Relaxed structures from a DFT study of Si substituting for Ni at the Σ5 (210)[001] symmetric tilt grain boundary in fluorite NiSi2

They can include metastable forms and reference structures, such as a clean host or a free molecule. Learned potentials proposed many of the starting structures, and made any amorphous part.

A periodic cell (84 Ni and 168 Si atoms), relaxed in r2SCAN with the first 42 atoms held:
252
Lattice="10.7722 0 0 5.3861 12.0437 0 0 0 25.7388" pbc="T T T"
Si 12.147 4.046 0.102
Si 4.014 4.057 0.12
Ni 2.696 5.966 0.09
Si 9.455 10.068 0.102
Si 12.093 10.079 0.12
Ni 10.775 11.988 0.09
Si 9.263 4.115 0.163
Si 6.57 10.136 0.163
Si 6.797 3.93 0.279
Si 14.876 9.952 0.279
Ni 10.621 0.058 0.409
Ni 7.928 6.08 0.409
Si 1.195 1.73 1.262
Si 4.316 1.717 1.298
Si 9.155 1.817 1.287
Si 12.395 7.739 1.298
Si 6.462 7.84 1.287
Si 9.274 7.751 1.262
Ni 6.696 1.787 1.36
Ni 4.003 7.809 1.36
Ni 10.716 3.628 1.915
Ni 8.023 9.65 1.915
Ni 5.268 3.761 1.99
Ni 13.347 9.783 1.99
Si 3.988 5.501 23.761
Si 6.817 5.533 23.784
Si 9.336 5.643 23.813
Si 12.13 5.596 23.805
Si 12.068 11.523 23.761
Si 9.437 11.618 23.805
Si 14.896 11.555 23.784
Si 6.643 11.665 23.813
Ni 5.478 3.757 24.126
Ni 10.667 3.772 24.136
Ni 7.974 9.794 24.136
Ni 13.557 9.779 24.126
Si 9.615 1.795 24.716
Si 6.922 7.817 24.716
Si 6.573 1.77 24.83
Si 3.88 7.792 24.83
Si 2.765 2.062 25.245
Si 10.844 8.084 25.245
Si 12.133 5.447 2.3
Si 3.98 5.641 2.285
Si 9.443 11.466 2.31
Si 12.061 11.662 2.292
Si 6.716 5.475 2.418
Si 9.37 5.474 2.355
Si 6.674 11.492 2.357
Si 14.797 11.495 2.421
Ni 2.692 1.208 3.015
Ni 10.776 7.233 3.013
Ni 8.153 1.216 3.22
Ni 5.454 7.244 3.213
Si 6.715 2.991 3.588
Si 9.419 9.035 3.644
Si 14.787 9.017 3.597
Si 4 3.029 3.681
Si 9.448 3.017 3.736
Si 12.104 3.006 3.651
Si 6.754 9.043 3.729
Si 12.08 9.057 3.689
Ni 2.645 4.87 4.138
Ni 8.099 4.844 4.191
Ni 5.402 10.86 4.198
Ni 10.73 10.893 4.159
Si 1.37 0.587 4.835
Si 4.007 0.605 4.831
Si 9.458 6.612 4.833
Si 12.092 6.632 4.831
Si 6.733 0.578 4.873
Si 9.459 0.578 4.907
Si 4.017 6.615 4.854
Si 6.767 6.609 4.887
Ni 5.373 2.379 5.468
Ni 10.822 2.378 5.512
Ni 8.136 8.411 5.489
Ni 13.44 8.412 5.483
Si 4.02 4.218 5.958
Si 6.731 4.189 5.971
Si 9.441 4.2 6.005
Si 12.136 4.225 5.99
Si 6.744 10.222 6.01
Si 9.443 10.249 6.01
Si 12.099 10.245 6.002
Si 14.814 10.212 5.996
Ni 5.37 5.979 6.641
Ni 10.781 5.991 6.649
Ni 8.071 12.012 6.652
Ni 13.475 11.989 6.683
Si 4.053 1.746 7.249
Si 6.728 1.738 7.247
Si 6.737 7.774 7.223
Si 9.444 1.742 7.28
Si 1.353 1.753 7.288
Si 4.024 7.792 7.266
Si 9.45 7.787 7.254
Si 12.119 7.801 7.286
Ni 2.712 3.593 7.75
Ni 8.085 3.571 7.753
Ni 5.399 9.593 7.765
Ni 10.774 9.623 7.792
Si 6.725 5.347 8.398
Si 4.04 5.376 8.423
Si 9.443 5.352 8.433
Si 12.122 5.365 8.428
Si 6.729 11.394 8.447
Si 9.41 11.397 8.448
Si 12.155 11.367 8.506
Si 14.812 11.363 8.495
Ni 8.072 7.131 9.006
Ni 5.397 1.102 9.066
Ni 10.772 1.114 9.107
Ni 13.461 7.156 9.081
Si 4.056 2.939 9.53
Si 1.364 2.948 9.564
Si 6.737 2.92 9.552
Si 9.426 2.933 9.59
Si 4.062 9.002 9.643
Si 6.75 8.972 9.552
Si 9.399 8.994 9.574
Si 12.098 9.006 9.67
Ni 5.386 4.731 10.2
Ni 10.792 4.699 10.218
Ni 8.061 10.798 10.258
Ni 13.492 10.768 10.29
Si 9.352 6.486 10.847
Si 4.096 0.5 10.906
Si 6.809 6.488 10.859
Si 12.109 6.54 10.861
Si 4.029 6.551 10.862
Si 6.711 0.433 10.961
Si 9.471 0.475 11.021
Si 1.302 0.557 10.961
Ni 2.731 2.362 11.296
Ni 8.068 2.365 11.304
Ni 5.473 8.288 11.298
Ni 10.649 8.254 11.284
Si 4.032 4.206 11.932
Si 6.771 4.234 11.937
Si 6.522 10.269 11.876
Si 12.153 4.234 12.008
Si 9.278 4.364 12.034
Si 9.548 10.234 11.967
Si 13.36 9.977 12.39
Ni 2.7 5.994 12.823
Ni 10.751 11.989 12.905
Si 12.154 7.935 13.002
Si 3.965 7.988 13
Si 6.604 1.918 13.05
Si 4.179 1.959 13.078
Si 9.515 2.078 13.134
Si 6.914 7.817 13.065
Ni 0.092 0.09 13.152
Si 1.326 2.085 13.175
Si 9.282 8.116 13.179
Si 14.962 10.372 14.103
Si 6.978 10.221 14.156
Ni 9.45 10.225 14.246
Si 11.805 10.264 14.189
Ni 9.459 4.196 14.266
Ni 12.187 4.213 14.279
Si 3.768 4.279 14.293
Si 7.15 4.391 14.261
Ni 7.988 2.253 14.838
Ni 10.846 8.198 14.849
Ni 5.412 8.466 14.782
Ni 2.828 2.219 14.878
Si 4.093 0.331 15.187
Si 6.656 0.492 15.23
Si 9.435 0.531 15.243
Si 9.415 6.364 15.205
Si 12.168 6.361 15.184
Si 4.033 6.627 15.216
Si 6.776 6.609 15.246
Si 1.334 0.53 15.284
Ni 5.388 4.819 15.856
Ni 13.426 10.78 15.89
Ni 7.985 10.814 16.087
Ni 10.8 4.793 16.187
Si 1.369 2.991 16.487
Si 9.406 3.028 16.491
Si 9.439 9.027 16.461
Si 14.806 9.032 16.536
Si 4.077 2.975 16.596
Si 6.697 2.986 16.552
Si 6.707 9.009 16.606
Si 12.11 8.966 16.557
Ni 10.734 1.157 17.049
Ni 13.505 7.168 17.035
Ni 5.385 1.121 17.067
Ni 8.072 7.189 17.061
Si 4.058 5.397 17.705
Si 6.706 5.425 17.696
Si 12.128 11.418 17.718
Si 14.765 11.435 17.7
Si 9.421 5.449 17.783
Si 12.144 5.437 17.808
Si 9.402 11.434 17.76
Si 6.689 11.455 17.78
Ni 8.03 3.639 18.349
Ni 2.72 3.616 18.382
Ni 5.334 9.647 18.376
Ni 10.773 9.65 18.358
Si 9.402 1.825 18.845
Si 1.327 1.82 18.857
Si 4.047 1.778 18.896
Si 6.714 1.791 18.875
Si 4.016 7.816 18.878
Si 6.717 7.827 18.876
Si 9.413 7.842 18.869
Si 12.13 7.821 18.869
Ni 8.068 0.021 19.509
Ni 5.37 6.038 19.501
Ni 2.677 0.039 19.555
Ni 10.775 6.085 19.582
Si 6.715 4.256 20.134
Si 9.408 4.284 20.108
Si 6.711 10.296 20.128
Si 14.787 10.281 20.142
Si 4.032 4.24 20.174
Si 12.121 4.264 20.156
Si 9.418 10.279 20.152
Si 12.098 10.271 20.159
Ni 10.744 2.449 20.619
Ni 13.454 8.44 20.646
Ni 8.049 8.463 20.633
Ni 5.39 2.412 20.653
Si 6.735 0.633 21.311
Si 1.34 0.697 21.341
Si 9.403 0.661 21.291
Si 4.035 6.66 21.306
Si 6.707 6.672 21.296
Si 4.006 0.67 21.367
Si 9.426 6.721 21.352
Si 12.088 6.699 21.386
Ni 8.073 4.92 21.902
Ni 5.375 10.945 21.908
Ni 10.754 10.92 21.949
Ni 2.681 4.9 21.953
Si 6.749 3.054 22.432
Si 9.398 3.094 22.406
Si 6.701 9.117 22.413
Si 14.822 9.078 22.428
Si 4.047 3.048 22.513
Si 12.076 3.084 22.504
Si 9.383 9.103 22.511
Si 12.12 9.071 22.513
Ni 2.655 1.31 23.133
Ni 8.074 1.265 23.112
Ni 5.377 7.287 23.107
Ni 10.735 7.333 23.146

A periodic cell (83 Ni and 169 Si atoms), relaxed in r2SCAN with the first 42 atoms held:
252
Lattice="10.7722 0 0 5.3861 12.0437 0 0 0 25.7388" pbc="T T T"
Si 12.147 4.046 0.102
Si 4.014 4.057 0.12
Ni 2.696 5.966 0.09
Si 9.455 10.068 0.102
Si 12.093 10.079 0.12
Ni 10.775 11.988 0.09
Si 9.263 4.115 0.163
Si 6.57 10.136 0.163
Si 6.797 3.93 0.279
Si 14.876 9.952 0.279
Ni 10.621 0.058 0.409
Ni 7.928 6.08 0.409
Si 1.195 1.73 1.262
Si 4.316 1.717 1.298
Si 9.155 1.817 1.287
Si 12.395 7.739 1.298
Si 6.462 7.84 1.287
Si 9.274 7.751 1.262
Ni 6.696 1.787 1.36
Ni 4.003 7.809 1.36
Ni 10.716 3.628 1.915
Ni 8.023 9.65 1.915
Ni 5.268 3.761 1.99
Ni 13.347 9.783 1.99
Si 3.988 5.501 23.761
Si 6.817 5.533 23.784
Si 9.336 5.643 23.813
Si 12.13 5.596 23.805
Si 12.068 11.523 23.761
Si 9.437 11.618 23.805
Si 14.896 11.555 23.784
Si 6.643 11.665 23.813
Ni 5.478 3.757 24.126
Ni 10.667 3.772 24.136
Ni 7.974 9.794 24.136
Ni 13.557 9.779 24.126
Si 9.615 1.795 24.716
Si 6.922 7.817 24.716
Si 6.573 1.77 24.83
Si 3.88 7.792 24.83
Si 2.765 2.062 25.245
Si 10.844 8.084 25.245
Si 12.135 5.445 2.297
Si 3.982 5.641 2.282
Si 9.444 11.465 2.309
Si 12.062 11.663 2.29
Si 6.718 5.474 2.418
Si 9.371 5.473 2.353
Si 6.676 11.493 2.355
Si 14.799 11.494 2.419
Ni 2.695 1.207 3.013
Ni 10.778 7.231 3.01
Ni 8.156 1.216 3.217
Ni 5.456 7.242 3.212
Si 6.717 2.99 3.585
Si 12.107 3.006 3.647
Si 9.422 9.034 3.639
Si 14.791 9.017 3.593
Si 4.004 3.026 3.68
Si 9.451 3.015 3.735
Si 6.756 9.041 3.727
Si 12.083 9.055 3.688
Ni 2.65 4.869 4.133
Ni 8.101 4.842 4.19
Ni 5.406 10.86 4.194
Ni 10.734 10.891 4.156
Si 1.377 0.585 4.833
Si 4.012 0.603 4.827
Si 9.462 6.61 4.829
Si 12.098 6.631 4.826
Si 6.736 0.576 4.867
Si 9.463 0.577 4.901
Si 4.022 6.611 4.852
Si 6.772 6.607 4.885
Ni 5.379 2.376 5.464
Ni 10.828 2.375 5.511
Ni 8.143 8.411 5.482
Ni 13.448 8.41 5.479
Si 4.027 4.216 5.953
Si 6.737 4.185 5.971
Si 9.446 4.198 6.001
Si 12.144 4.222 5.985
Si 6.753 10.222 6.004
Si 9.449 10.246 6.005
Si 12.105 10.242 5.996
Si 14.82 10.21 5.989
Ni 5.376 5.975 6.64
Ni 10.788 5.989 6.642
Ni 8.082 12.011 6.65
Ni 13.479 11.988 6.677
Si 4.064 1.744 7.248
Si 6.732 1.736 7.243
Si 6.744 7.771 7.213
Si 9.458 7.787 7.244
Si 9.452 1.736 7.272
Si 1.362 1.75 7.283
Si 4.032 7.789 7.26
Si 12.128 7.798 7.279
Ni 2.723 3.59 7.745
Ni 8.092 3.569 7.755
Ni 5.409 9.59 7.757
Ni 10.783 9.618 7.787
Si 6.73 5.346 8.399
Si 4.049 5.373 8.424
Si 9.453 5.353 8.423
Si 12.139 5.365 8.412
Si 6.745 11.39 8.444
Si 9.424 11.394 8.445
Si 12.157 11.366 8.498
Si 14.819 11.355 8.475
Ni 8.079 7.132 8.993
Ni 5.406 1.102 9.07
Ni 10.781 1.103 9.105
Ni 13.468 7.154 9.077
Si 4.061 2.936 9.531
Si 6.762 8.978 9.542
Si 1.381 2.937 9.555
Si 6.743 2.917 9.555
Si 9.437 2.92 9.568
Si 4.066 9.001 9.629
Si 9.409 8.993 9.568
Si 12.104 9.007 9.665
Ni 5.394 4.72 10.207
Ni 10.824 4.696 10.204
Ni 8.084 10.798 10.257
Ni 13.497 10.767 10.281
Si 6.809 6.51 10.84
Si 9.365 6.5 10.829
Si 4.108 0.506 10.917
Si 4.046 6.554 10.852
Si 12.119 6.552 10.857
Si 6.711 0.428 10.962
Si 9.48 0.435 10.98
Si 1.314 0.539 10.974
Ni 2.733 2.356 11.297
Ni 8.07 2.361 11.318
Ni 5.475 8.293 11.278
Ni 10.654 8.264 11.284
Si 4.025 4.211 11.93
Si 6.832 4.289 11.917
Si 9.297 4.32 11.877
Si 6.551 10.24 11.865
Si 12.2 4.249 11.994
Si 9.565 10.248 11.976
Si 13.387 9.977 12.382
Ni 2.723 6.021 12.822
Ni 10.775 12.003 12.922
Si 9.611 1.898 13.026
Si 3.994 7.994 12.998
Si 12.171 7.957 12.992
Si 6.611 1.942 13.064
Si 4.188 1.975 13.082
Si 6.92 7.881 13.054
Si 1.274 2.095 13.15
Si 9.307 8.123 13.189
Ni 5.579 11.969 13.238
Si 14.971 10.322 14.124
Si 9.562 4.283 14.21
Si 7.029 10.199 14.165
Si 11.842 10.292 14.183
Ni 12.183 4.239 14.269
Si 3.753 4.292 14.293
Si 6.969 4.374 14.253
Ni 9.476 10.238 14.254
Ni 8.146 2.39 14.782
Ni 5.436 8.431 14.799
Ni 2.811 2.234 14.861
Ni 10.905 8.237 14.859
Si 4.098 0.35 15.185
Si 9.493 0.544 15.221
Si 6.722 0.561 15.198
Si 12.188 6.371 15.195
Si 4.038 6.617 15.225
Si 6.794 6.589 15.25
Si 1.36 0.526 15.293
Si 9.413 6.56 15.31
Ni 5.364 4.793 15.876
Ni 13.459 10.834 15.882
Ni 10.7 4.784 16.107
Ni 8.009 10.815 16.105
Si 1.368 3.014 16.477
Si 6.738 2.996 16.537
Si 4.045 9.046 16.53
Si 9.458 9.042 16.476
Si 4.061 2.967 16.593
Si 9.408 2.99 16.616
Si 6.707 9.024 16.618
Si 12.146 9.013 16.569
Ni 5.427 1.144 17.028
Ni 13.504 7.184 17.03
Ni 10.753 1.163 17.066
Ni 8.057 7.205 17.092
Si 4.048 5.404 17.713
Si 6.7 5.424 17.707
Si 12.141 11.43 17.713
Si 14.776 11.447 17.713
Si 9.389 5.438 17.786
Si 12.124 5.439 17.756
Si 6.698 11.456 17.784
Si 9.433 11.456 17.757
Ni 2.695 3.631 18.368
Ni 8.019 3.629 18.382
Ni 5.327 9.655 18.382
Ni 10.787 9.656 18.36
Si 1.332 1.827 18.872
Si 4.055 1.797 18.874
Si 6.706 1.79 18.886
Si 9.405 1.812 18.883
Si 4.014 7.817 18.883
Si 6.706 7.84 18.892
Si 12.135 7.824 18.869
Si 9.421 7.856 18.88
Ni 8.064 0.022 19.518
Ni 2.696 0.054 19.547
Ni 5.368 6.041 19.506
Ni 10.775 6.076 19.547
Si 6.705 4.259 20.148
Si 9.41 4.284 20.122
Si 6.72 10.306 20.125
Si 14.783 10.282 20.148
Si 4.018 4.247 20.169
Si 12.116 4.265 20.156
Si 9.425 10.287 20.152
Si 12.103 10.27 20.167
Ni 10.743 2.449 20.633
Ni 8.054 8.472 20.636
Ni 5.371 2.417 20.653
Ni 13.453 8.438 20.652
Si 6.727 0.64 21.314
Si 1.348 0.699 21.339
Si 9.402 0.658 21.305
Si 4.034 6.659 21.311
Si 6.709 6.678 21.298
Si 9.428 6.72 21.339
Si 4.005 0.672 21.375
Si 12.085 6.694 21.374
Ni 8.075 4.925 21.906
Ni 5.381 10.946 21.904
Ni 2.677 4.9 21.954
Ni 10.757 10.921 21.951
Si 6.745 3.057 22.43
Si 9.395 3.095 22.414
Si 6.702 9.118 22.414
Si 14.824 9.078 22.43
Si 4.04 3.049 22.516
Si 12.077 3.084 22.51
Si 9.386 9.106 22.513
Si 12.12 9.07 22.515
Ni 2.653 1.309 23.138
Ni 8.069 1.267 23.113
Ni 5.377 7.288 23.109
Ni 10.733 7.331 23.138

A periodic cell (84 Ni and 168 Si atoms), relaxed in r2SCAN with the first 42 atoms held:
252
Lattice="10.7722 0 0 5.3861 12.0437 0 0 0 25.7388" pbc="T T T"
Si 12.147 4.046 0.102
Si 4.014 4.057 0.12
Ni 2.696 5.966 0.09
Si 9.455 10.068 0.102
Si 12.093 10.079 0.12
Ni 10.775 11.988 0.09
Si 9.263 4.115 0.163
Si 6.57 10.136 0.163
Si 6.797 3.93 0.279
Si 14.876 9.952 0.279
Ni 10.621 0.058 0.409
Ni 7.928 6.08 0.409
Si 1.195 1.73 1.262
Si 4.316 1.717 1.298
Si 9.155 1.817 1.287
Si 12.395 7.739 1.298
Si 6.462 7.84 1.287
Si 9.274 7.751 1.262
Ni 6.696 1.787 1.36
Ni 4.003 7.809 1.36
Ni 10.716 3.628 1.915
Ni 8.023 9.65 1.915
Ni 5.268 3.761 1.99
Ni 13.347 9.783 1.99
Si 3.988 5.501 23.761
Si 6.817 5.533 23.784
Si 9.336 5.643 23.813
Si 12.13 5.596 23.805
Si 12.068 11.523 23.761
Si 9.437 11.618 23.805
Si 14.896 11.555 23.784
Si 6.643 11.665 23.813
Ni 5.478 3.757 24.126
Ni 10.667 3.772 24.136
Ni 7.974 9.794 24.136
Ni 13.557 9.779 24.126
Si 9.615 1.795 24.716
Si 6.922 7.817 24.716
Si 6.573 1.77 24.83
Si 3.88 7.792 24.83
Si 2.765 2.062 25.245
Si 10.844 8.084 25.245
Si 12.136 5.445 2.294
Si 3.98 5.639 2.284
Si 9.445 11.466 2.312
Si 12.061 11.661 2.292
Si 6.718 5.472 2.42
Si 9.371 5.471 2.358
Si 6.676 11.493 2.357
Si 14.799 11.494 2.424
Ni 2.694 1.208 3.017
Ni 10.778 7.231 3.013
Ni 8.148 1.212 3.221
Ni 5.455 7.244 3.201
Si 6.713 2.987 3.592
Si 12.101 3.003 3.649
Si 9.423 9.035 3.641
Si 14.792 9.017 3.594
Si 4.005 3.026 3.684
Si 9.445 3.011 3.733
Si 6.756 9.039 3.727
Si 12.083 9.057 3.688
Ni 2.644 4.867 4.133
Ni 8.099 4.835 4.197
Ni 5.408 10.858 4.199
Ni 10.738 10.892 4.157
Si 1.377 0.583 4.838
Si 4.017 0.603 4.829
Si 4.016 6.614 4.837
Si 9.459 6.606 4.829
Si 12.098 6.631 4.829
Si 6.737 0.58 4.889
Si 9.455 0.569 4.905
Si 6.771 6.608 4.871
Ni 5.376 2.379 5.478
Ni 10.812 2.366 5.503
Ni 8.143 8.404 5.482
Ni 13.447 8.413 5.477
Si 4.015 4.212 5.958
Si 6.737 4.183 5.992
Si 9.441 4.192 6.009
Si 12.124 4.216 5.975
Si 6.757 10.215 6.007
Si 9.451 10.241 6.003
Si 12.107 10.244 6.002
Si 14.822 10.209 5.999
Ni 5.368 5.981 6.602
Ni 10.783 5.989 6.638
Ni 8.094 12.003 6.645
Ni 13.481 11.986 6.691
Si 6.743 7.753 7.218
Si 1.356 1.731 7.27
Si 4.063 1.743 7.263
Si 6.74 1.75 7.278
Si 9.457 1.73 7.288
Si 4.032 7.783 7.257
Si 9.453 7.784 7.251
Si 12.116 7.801 7.271
Ni 2.676 3.573 7.73
Ni 8.099 3.567 7.778
Ni 5.415 9.58 7.76
Ni 10.776 9.622 7.785
Si 4.004 5.374 8.36
Si 6.727 5.353 8.375
Si 9.448 5.35 8.426
Si 12.112 5.355 8.423
Si 6.768 11.366 8.443
Si 9.437 11.4 8.448
Si 14.831 11.34 8.486
Si 12.168 11.357 8.516
Ni 8.078 7.122 8.998
Ni 5.425 1.106 9.083
Ni 10.821 1.078 9.089
Ni 13.441 7.15 9.053
Si 4.046 2.936 9.512
Si 6.774 8.948 9.542
Si 1.363 2.946 9.577
Si 9.463 2.902 9.569
Si 4.097 8.943 9.644
Si 9.418 8.976 9.572
Si 6.76 2.954 9.672
Si 12.102 8.991 9.652
Ni 5.308 4.75 10.041
Ni 10.772 4.71 10.228
Ni 13.522 10.707 10.278
Ni 8.106 10.783 10.256
Si 4.043 6.522 10.82
Si 9.374 6.514 10.81
Si 4.124 0.516 10.908
Si 6.851 6.274 10.933
Si 12.136 6.523 10.863
Si 6.76 0.41 10.952
Si 9.533 0.363 10.98
Si 1.347 0.526 10.956
Ni 8.207 2.217 11.292
Ni 2.748 2.356 11.296
Ni 5.54 8.204 11.28
Ni 10.679 8.258 11.294
Si 6.581 10.193 11.849
Ni 6.681 4.115 11.889
Si 8.983 4.386 11.881
Si 4.254 4.171 11.964
Si 12.219 4.234 11.967
Si 9.612 10.274 11.973
Si 13.397 9.951 12.384
Ni 2.78 5.963 12.805
Ni 5.411 0.058 12.937
Si 9.619 1.896 13.05
Si 6.677 2.05 13.003
Si 12.201 7.917 12.998
Si 4.021 7.96 12.98
Si 4.139 1.976 13.1
Si 1.287 2.077 13.143
Si 6.949 7.887 13.062
Si 9.326 8.146 13.184
Ni 5.585 11.948 13.156
Si 6.99 4.388 14.103
Si 14.986 10.317 14.116
Ni 12.139 4.23 14.242
Si 9.591 4.263 14.171
Si 7.019 10.2 14.16
Ni 9.497 10.264 14.239
Si 11.851 10.315 14.167
Si 3.718 4.275 14.302
Ni 8.169 2.375 14.811
Ni 5.446 8.423 14.794
Ni 2.768 2.228 14.886
Ni 10.911 8.234 14.852
Si 4.096 0.368 15.204
Si 9.501 0.536 15.222
Si 6.728 0.583 15.17
Si 12.2 6.361 15.188
Si 4.046 6.611 15.223
Si 6.806 6.563 15.24
Si 1.342 0.507 15.291
Si 9.408 6.555 15.313
Ni 5.367 4.788 15.859
Ni 13.469 10.829 15.876
Ni 10.7 4.79 16.101
Ni 8.014 10.806 16.093
Si 1.349 3.014 16.496
Si 6.744 3.009 16.502
Si 4.052 9.037 16.524
Si 9.464 9.034 16.47
Si 4.063 2.966 16.586
Si 9.415 2.989 16.622
Si 6.711 9.015 16.616
Si 12.152 9.012 16.562
Ni 5.432 1.147 17.022
Ni 13.507 7.179 17.029
Ni 10.756 1.149 17.079
Ni 8.057 7.201 17.097
Si 4.057 5.399 17.705
Si 6.696 5.417 17.694
Si 12.145 11.432 17.7
Si 14.772 11.441 17.715
Si 9.391 5.438 17.784
Si 12.125 5.436 17.753
Si 6.708 11.447 17.782
Si 9.438 11.456 17.75
Ni 2.699 3.629 18.37
Ni 8.02 3.632 18.379
Ni 5.329 9.651 18.379
Ni 10.79 9.656 18.354
Si 1.338 1.821 18.875
Si 4.06 1.795 18.869
Si 6.707 1.794 18.873
Si 9.401 1.809 18.88
Si 4.017 7.814 18.88
Si 6.709 7.835 18.893
Si 12.137 7.823 18.863
Si 9.423 7.855 18.878
Ni 2.703 0.049 19.546
Ni 8.06 0.021 19.517
Ni 5.37 6.038 19.504
Ni 10.778 6.075 19.546
Si 6.708 4.258 20.145
Si 9.41 4.285 20.121
Si 6.723 10.304 20.122
Si 14.783 10.282 20.144
Si 4.019 4.246 20.168
Si 12.117 4.263 20.154
Si 9.431 10.284 20.15
Si 12.102 10.269 20.163
Ni 5.373 2.416 20.65
Ni 10.743 2.447 20.63
Ni 13.454 8.437 20.649
Ni 8.057 8.471 20.637
Si 6.727 0.639 21.311
Si 1.35 0.697 21.335
Si 9.4 0.657 21.302
Si 4.035 6.657 21.308
Si 6.71 6.677 21.296
Si 9.43 6.719 21.338
Si 4.009 0.671 21.374
Si 12.087 6.694 21.372
Ni 8.075 4.924 21.906
Ni 5.382 10.946 21.902
Ni 2.677 4.9 21.954
Ni 10.758 10.92 21.952
Si 6.745 3.056 22.429
Si 9.396 3.095 22.413
Si 6.704 9.118 22.414
Si 14.824 9.078 22.429
Si 4.042 3.048 22.513
Si 12.077 3.084 22.509
Si 9.386 9.106 22.513
Si 12.122 9.07 22.513
Ni 2.653 1.309 23.136
Ni 8.07 1.267 23.113
Ni 5.377 7.288 23.107
Ni 10.734 7.33 23.137
